Relaxed structures from a DFT study of the aqueous equilibrium [Cu(C3H2O4)(H2O)2]⁻ + C3H2O4²⁻ ⇌ [Cu(C3H2O4)2(H2O)]³⁻ + H2O; ligand, in any protonation state: malonate

They can include metastable forms and fragments. Learned potentials proposed many of the starting structures.

A dissolved species with 12 outer waters (6 C, 1 Cu, 32 H and 22 O atoms, charge -3, singlet), relaxed in B3LYP-D4 in a continuum of water:
61
pbc="F F F"
Cu 1.388 -0.765 0.568
O 0.119 0.309 1.636
C -0.711 1.179 1.214
O -1.332 1.952 1.988
C -1.004 1.246 -0.28
C -2.263 0.422 -0.586
O -2.136 -0.823 -0.757
O -3.372 1.028 -0.625
H -0.159 0.837 -0.838
H -1.166 2.288 -0.565
O 3.108 -1.081 -0.374
C 3.64 -0.337 -1.271
O 4.532 -0.742 -2.051
C 3.154 1.099 -1.381
C 1.949 1.288 -2.317
O 1.465 2.457 -2.367
O 1.511 0.307 -2.971
H 2.867 1.478 -0.389
H 3.965 1.737 -1.763
O 0.319 -1.692 -1.468
H -0.601 -1.385 -1.273
H 0.718 -1.015 -2.06
O 1.112 -2.853 1.587
H 0.163 -2.994 1.354
H 1.664 -3.398 0.987
O -1.053 3.176 -3.346
H -0.207 2.869 -2.947
H -1.677 3.335 -2.605
O -3.125 3.659 -1.423
H -2.785 4.043 -0.583
H -3.299 2.721 -1.17
O -2.149 4.406 1.093
H -2.871 4.681 1.676
H -1.89 3.505 1.414
O 5.3 -3.39 -2.01
H 4.616 -3.792 -1.441
H 5.04 -2.436 -2.02
O 2.988 -3.827 -0.292
H 2.318 -4.052 -0.979
H 3.107 -2.85 -0.379
O -1.618 -2.826 1.203
H -1.66 -2.324 2.053
H -1.799 -2.145 0.523
O 1.326 3.93 -0.068
H 2.231 4.098 0.233
H 1.435 3.401 -0.897
O -3.485 0.624 3.249
H -4.094 0.355 2.522
H -2.818 1.195 2.814
O -5.117 -0.14 1.118
H -4.576 0.263 0.394
H -5.959 0.34 1.1
O 0.956 -4.212 -2.148
H 0.624 -3.299 -1.936
H 0.274 -4.813 -1.813
O -1.432 -1.246 3.463
H -2.229 -0.665 3.468
H -0.766 -0.708 2.987
O 2.037 -1.62 3.886
H 1.729 -0.709 3.775
H 1.698 -2.086 3.088
